Relaxed structures: R3m InSe(0001) on P312 SrGeTeO6(0001)

7 cells of InSe(0001) on 4 of SrGeTeO6(0001), with [1-540] along [11-20]; the film is strained by −4.8% and −4.8% in the plane and +3.1% along its normal. The learned potential PET-MAD placed the film on the substrate, for up to three pairs of terminations. DFT then relaxed up to 6 Å on each side of the interface, with the rest of the substrate held and the rest of the film rigid, and the same atoms of each slab alone.

The interface (16 Ge, 42 In, 96 O, 42 Se, 16 Sr and 16 Te atoms), relaxed in r2SCAN+rVV10:
228
Lattice="-10.1345 0 0 5.0672 -8.7767 0 0 0 60.48" pbc="T T F"
Sr -7.543 -4.412 7.141
Sr -10.077 -0.023 7.141
O -4.137 -7.067 8.339
O 1.003 -7.052 8.309
O -6.584 -6.139 8.296
O -1.534 -6.019 8.349
O -4.594 -4.415 8.266
O -6.67 -2.678 8.339
O -1.53 -2.663 8.309
O -9.118 -1.751 8.296
O -4.068 -1.63 8.349
O -7.127 -0.027 8.266
O 0.648 -4.414 8.37
O -1.886 -0.025 8.37
Te -2.498 -7.294 9.38
Ge -0.008 -5.891 9.393
Ge -5.048 -5.812 9.432
Te -5.031 -2.906 9.38
Ge -2.541 -1.503 9.393
Ge -7.582 -1.424 9.432
Te 2.508 -7.335 9.454
Te -0.026 -2.947 9.454
O -3.168 -8.772 10.483
O -6.009 -7.082 10.49
O -0.917 -7.146 10.495
O -3.498 -6.027 10.477
O 1.558 -6.034 10.515
O -5.701 -4.383 10.483
O -0.601 -4.44 10.511
O -3.451 -2.758 10.495
O -8.542 -2.694 10.49
O -6.032 -1.639 10.477
O -0.976 -1.645 10.515
O -3.134 -0.051 10.511
Sr -5.065 -8.768 12.131
Sr -7.599 -4.38 12.131
Sr -2.533 -4.398 12.129
Sr -5.067 -0.01 12.129
O -4.114 -7.1 13.753
O 0.953 -7.1 13.753
O -6.625 -6.052 13.753
O -1.558 -6.052 13.753
O -4.462 -4.401 13.753
O 0.605 -4.401 13.753
O -6.648 -2.712 13.753
O -1.58 -2.712 13.753
O -9.159 -1.664 13.753
O -4.092 -1.664 13.753
O -6.996 -0.013 13.753
O -1.929 -0.013 13.753
Te -2.534 -7.314 14.828
Te 2.534 -7.314 14.828
Ge -5.067 -5.851 14.828
Ge 0 -5.851 14.828
Te -5.067 -2.926 14.828
Te 0 -2.926 14.828
Ge -7.601 -1.463 14.828
Ge -2.534 -1.463 14.828
O -6.02 -7.1 15.903
O -0.953 -7.1 15.903
O -3.509 -6.052 15.903
O 1.558 -6.052 15.903
O -5.672 -4.401 15.903
O -0.605 -4.401 15.903
O -8.554 -2.712 15.903
O -3.487 -2.712 15.903
O -6.043 -1.664 15.903
O -0.976 -1.664 15.903
O -8.206 -0.013 15.903
O -3.139 -0.013 15.903
Sr -2.534 -4.388 17.527
Sr 2.534 -4.388 17.527
Sr -5.067 0 17.527
Sr 0 0 17.527
O -4.114 -7.1 19.151
O 0.953 -7.1 19.151
O -6.625 -6.052 19.151
O -1.558 -6.052 19.151
O -4.462 -4.401 19.151
O 0.605 -4.401 19.151
O -6.648 -2.712 19.151
O -1.58 -2.712 19.151
O -9.159 -1.664 19.151
O -4.092 -1.664 19.151
O -6.996 -0.013 19.151
O -1.929 -0.013 19.151
Te -2.534 -7.314 20.225
Te 2.534 -7.314 20.225
Ge -5.067 -5.851 20.225
Ge 0 -5.851 20.225
Te -5.067 -2.926 20.225
Te 0 -2.926 20.225
Ge -7.601 -1.463 20.225
Ge -2.534 -1.463 20.225
O -6.02 -7.1 21.3
O -0.953 -7.1 21.3
O -3.509 -6.052 21.3
O 1.558 -6.052 21.3
O -5.672 -4.401 21.3
O -0.605 -4.401 21.3
O -8.554 -2.712 21.3
O -3.487 -2.712 21.3
O -6.043 -1.664 21.3
O -0.976 -1.664 21.3
O -8.206 -0.013 21.3
O -3.139 -0.013 21.3
Sr -5.065 -8.776 22.928
Sr 0.006 -8.767 22.924
Sr -2.516 -4.401 22.927
Sr 2.513 -4.388 22.926
O -6.997 -0.055 24.549
O 3.173 -8.771 24.579
O -4.128 -7.082 24.554
O 0.984 -7.12 24.575
O -1.537 -6.09 24.561
O -6.619 -5.982 24.581
O -4.418 -4.394 24.574
O 0.6 -4.408 24.582
O -6.682 -2.724 24.565
O -1.6 -2.738 24.592
O -4.093 -1.641 24.576
O 0.937 -1.648 24.581
Te -2.554 -7.358 25.611
Ge 0.035 -5.869 25.63
Te -5.1 -2.929 25.614
Ge -2.492 -1.437 25.625
Te 2.588 -7.268 25.678
Ge -5.071 -5.84 25.677
Te 0.008 -2.929 25.691
Ge -7.662 -1.48 25.676
O -5.976 -7.077 26.726
O -0.984 -7.074 26.733
O -3.481 -6.062 26.699
O -0.615 -4.456 26.717
O -8.55 -2.734 26.731
O -6.081 -1.673 26.706
O -8.163 -0.017 26.745
O -3.055 -0.01 26.727
O 1.504 -6.129 26.779
O -5.539 -4.38 26.782
O -3.576 -2.546 26.771
O -1.052 -1.777 26.8
Sr -2.61 -4.295 27.884
Sr -5.015 -0.009 27.884
Se -7.316 -3.286 30.18
Se -0.068 -0.791 30.163
Se 2.098 -7.06 30.26
Se -4.437 -5.779 30.32
Se -3.707 -2.01 30.393
Se -1.572 -8.266 30.525
Se -0.764 -4.54 30.456
In 4.279 -7.548 31.63
In 1.498 -4.961 31.678
In -5.229 -3.696 31.685
In -1.465 -2.358 31.703
In -8.124 -1.3 31.664
In 0.685 -8.648 31.774
In -2.324 -6.127 31.791
In 0.654 -8.713 34.515
In 4.269 -7.465 34.45
In -2.253 -6.203 34.52
In 1.381 -4.953 34.471
In -5.15 -3.699 34.472
In -1.522 -2.436 34.481
In -8.049 -1.202 34.461
Se -1.525 -8.296 35.855
Se 2.095 -7.042 35.855
Se -4.42 -5.788 35.855
Se -0.801 -4.535 35.855
Se -7.316 -3.281 35.855
Se -3.696 -2.027 35.855
Se -0.077 -0.773 35.855
Se -3.696 -7.875 39.031
Se -0.077 -6.621 39.031
Se -6.592 -5.367 39.031
Se -2.973 -4.113 39.031
Se 0.647 -2.859 39.031
Se -5.868 -1.605 39.031
Se -2.249 -0.352 39.031
In -1.525 -8.293 40.404
In 2.094 -7.039 40.404
In -4.421 -5.785 40.404
In -0.801 -4.532 40.404
In -7.317 -3.278 40.404
In -3.697 -2.024 40.404
In -0.078 -0.77 40.404
In -1.524 -8.296 43.176
In 2.096 -7.042 43.176
In -4.42 -5.789 43.176
In -0.8 -4.535 43.176
In -7.315 -3.281 43.176
In -3.696 -2.027 43.176
In -0.076 -0.773 43.176
Se -3.696 -7.878 44.549
Se -0.077 -6.624 44.549
Se -6.592 -5.371 44.549
Se -2.972 -4.117 44.549
Se 0.647 -2.863 44.549
Se -5.868 -1.609 44.549
Se -2.248 -0.355 44.549
Se 0.647 -8.71 47.726
Se 4.266 -7.457 47.726
Se -2.249 -6.203 47.726
Se 1.371 -4.949 47.726
Se -5.144 -3.695 47.726
Se -1.525 -2.441 47.726
Se -8.04 -1.188 47.726
In -3.697 -7.875 49.098
In -0.078 -6.621 49.098
In -6.593 -5.367 49.098
In -2.973 -4.114 49.098
In 0.646 -2.86 49.098
In -5.869 -1.606 49.098
In -2.249 -0.352 49.098
In -3.694 -7.876 51.87
In -0.074 -6.622 51.87
In -6.59 -5.368 51.87
In -2.97 -4.115 51.87
In 0.649 -2.861 51.87
In -5.866 -1.607 51.87
In -2.246 -0.353 51.87
Se 0.65 -8.712 53.242
Se 4.27 -7.458 53.242
Se -2.245 -6.205 53.242
Se 1.374 -4.951 53.242
Se -5.141 -3.697 53.242
Se -1.521 -2.443 53.242
Se -8.036 -1.189 53.242

The strained slab of R3m InSe(0001) alone (42 In and 42 Se atoms), relaxed in r2SCAN+rVV10:
84
Lattice="-10.1345 0 0 5.0672 -8.7767 0 0 0 36" pbc="T T F"
Se 2.113 -7.038 6.55
Se -4.404 -5.785 6.55
Se -0.059 -0.77 6.55
Se -1.508 -8.293 6.551
Se -0.783 -4.53 6.55
Se -7.298 -3.276 6.551
Se -3.679 -2.022 6.55
In 0.663 -8.71 7.924
In 4.283 -7.458 7.924
In -2.232 -6.202 7.923
In 1.387 -4.949 7.924
In -5.127 -3.695 7.924
In -1.508 -2.441 7.924
In -8.024 -1.187 7.926
In 0.656 -8.711 10.694
In 4.276 -7.457 10.695
In -2.24 -6.204 10.694
In 1.38 -4.949 10.695
In -5.135 -3.696 10.695
In -1.515 -2.442 10.694
In -8.03 -1.188 10.694
Se -1.516 -8.292 12.063
Se 2.103 -7.038 12.063
Se -4.412 -5.784 12.063
Se -0.793 -4.531 12.063
Se -7.308 -3.277 12.063
Se -3.688 -2.023 12.063
Se -0.069 -0.769 12.063
Se -3.688 -7.87 15.239
Se -0.069 -6.617 15.239
Se -6.584 -5.363 15.239
Se -2.964 -4.109 15.239
Se 0.655 -2.855 15.239
Se -5.86 -1.601 15.239
Se -2.241 -0.347 15.239
In -1.517 -8.289 16.612
In 2.102 -7.035 16.612
In -4.413 -5.781 16.612
In -0.793 -4.527 16.612
In -7.309 -3.274 16.612
In -3.689 -2.02 16.612
In -0.069 -0.766 16.612
In -1.516 -8.292 19.384
In 2.104 -7.038 19.384
In -4.411 -5.784 19.384
In -0.792 -4.531 19.384
In -7.307 -3.277 19.384
In -3.688 -2.023 19.384
In -0.068 -0.769 19.384
Se -3.688 -7.874 20.757
Se -0.069 -6.62 20.757
Se -6.584 -5.366 20.757
Se -2.964 -4.112 20.757
Se 0.655 -2.859 20.757
Se -5.86 -1.605 20.757
Se -2.24 -0.351 20.757
Se 0.655 -8.706 23.934
Se 4.274 -7.452 23.934
Se -2.241 -6.199 23.934
Se 1.379 -4.945 23.934
Se -5.136 -3.691 23.934
Se -1.517 -2.437 23.934
Se -8.032 -1.183 23.934
In -3.689 -7.871 25.306
In -0.069 -6.617 25.306
In -6.585 -5.363 25.306
In -2.965 -4.109 25.306
In 0.654 -2.856 25.306
In -5.861 -1.602 25.306
In -2.241 -0.348 25.306
In -3.686 -7.872 28.078
In -0.066 -6.618 28.078
In -6.581 -5.364 28.078
In -2.962 -4.11 28.078
In 0.658 -2.857 28.078
In -5.857 -1.603 28.078
In -2.238 -0.349 28.078
Se 0.658 -8.708 29.45
Se 4.278 -7.454 29.45
Se -2.237 -6.2 29.45
Se 1.382 -4.947 29.45
Se -5.133 -3.693 29.45
Se -1.513 -2.439 29.45
Se -8.028 -1.185 29.45
